Relaxed crystal structures

C12N2Br2F8 (C2/c), relaxed in r2SCAN+rVV10:
{"group": "C2/c", "cell": {"a": 13.613, "b": 5.392, "c": 18.313, "beta": 105.16}, "sites": [["C", "8f", 0.004, 0.0676, 0.1095], ["C", "8f", 0.0206, 0.1108, 0.8439], ["C", "8f", 0.0507, 0.2884, 0.6918], ["C", "8f", 0.1008, 0.0777, 0.098], ["C", "8f", 0.1473, 0.2768, 0.679], ["C", "8f", 0.1728, 0.096, 0.6338], ["N", "8f", 0.0267, 0.5041, 0.7271], ["Br", "8f", 0.1331, 0.3161, 0.0342], ["F", "8f", 0.0676, 0.2274, 0.4251], ["F", "8f", 0.116, 0.1199, 0.838], ["F", "8f", 0.2172, 0.4425, 0.7121], ["F", "8f", 0.2337, 0.4076, 0.3756]]}

CNBr (Pmmn), relaxed in HSE06+D3:
{"group": "Pmmn", "origin": 1, "cell": {"a": 5.803, "b": 4.021, "c": 5.725}, "sites": [["Br", "2a", 0, 0, 0.1444], ["C", "2a", 0, 0, 0.4547], ["N", "2a", 0, 0, 0.6559]]}

(C4H4N2)(C2Br4) (P21/c), relaxed in r2SCAN+rVV10:
{"group": "P2_1/c", "cell": {"a": 11.523, "b": 3.999, "c": 11.751, "beta": 112.57}, "sites": [["C", "4e", 0.0589, 0.9573, 0.0087], ["C", "4e", 0.3964, 0.1784, 0.4786], ["C", "4e", 0.5281, 0.9249, 0.4031], ["Br", "4e", 0.1992, 1.0413, 0.1556], ["Br", "4e", 0.0982, 0.7492, 0.8846], ["N", "4e", 0.4241, 1.104, 0.3812], ["H", "4e", 0.3122, 0.3249, 0.4619], ["H", "4e", 0.5523, 0.8624, 0.3248]]}

(C4H8O2)(Br2) (C2/m), relaxed in r2SCAN+rVV10:
{"group": "C2/m", "cell": {"a": 9.399, "b": 8.827, "c": 4.091, "beta": 90.6}, "sites": [["O", "4i", 0.1188, 0, 0.2101], ["C", "8j", 0.0795, 0.1332, 0.0311], ["H", "8j", 0.1369, 0.1356, 0.7993], ["H", "8j", 0.1106, 0.2304, 0.1802], ["Br", "4i", 0.3812, 0, 0.3983]]}

C7H2NBr3 (P21/m), relaxed in r2SCAN+rVV10:
{"group": "P2_1/m", "cell": {"a": 4.835, "b": 10.149, "c": 8.522, "beta": 94.29}, "sites": [["N", "2e", 0.9739, 0.25, 0.9828], ["C", "2e", 0.1584, 0.25, 0.0773], ["C", "2e", 0.3835, 0.25, 0.1937], ["C", "4f", 0.4954, 0.1311, 0.2544], ["C", "4f", 0.7156, 0.13, 0.3679], ["C", "2e", 0.823, 0.25, 0.4222], ["Br", "2e", 0.1188, 0.25, 0.5798], ["Br", "4f", 0.3325, 0.9705, 0.1863], ["H", "4f", 0.7978, 0.0375, 0.4137]]}

(C4H4N2)(C2Br4) (P-1), relaxed in r2SCAN+rVV10:
{"group": "P-1", "cell": {"a": 3.925, "b": 6.215, "c": 10.725, "alpha": 82.57, "beta": 91.82, "gamma": 95.28}, "sites": [["C", "2i", 0.9458, 0.9603, 0.0577], ["C", "2i", 0.1706, 0.569, 0.3949], ["C", "2i", 0.8765, 0.2921, 0.5166], ["Br", "2i", 1, 0.1163, 0.1977], ["Br", "2i", 0.7286, 0.6773, 0.0912], ["N", "2i", 1.0474, 0.3602, 0.4113], ["H", "2i", 0.31, 0.627, 0.3095], ["H", "2i", 0.7745, 0.1224, 0.5315]]}

(C4H4N2)(C2Br4) (P-1), relaxed in r2SCAN+rVV10:
{"group": "P-1", "cell": {"a": 6.413, "b": 6.873, "c": 7.359, "alpha": 98.73, "beta": 63.4, "gamma": 70.22}, "sites": [["C", "2i", 0.9892, 0.9168, 0.0337], ["C", "2i", 0.4778, 0.694, 0.4814], ["C", "2i", 0.3855, 0.4074, 0.4291], ["Br", "2i", 0.1413, 0.7965, 0.1847], ["Br", "2i", 0.7908, 0.788, 0.9905], ["N", "2i", 0.3633, 0.602, 0.4101], ["H", "2i", 0.4598, 0.8526, 0.4666], ["H", "2i", 0.2926, 0.3303, 0.3722]]}
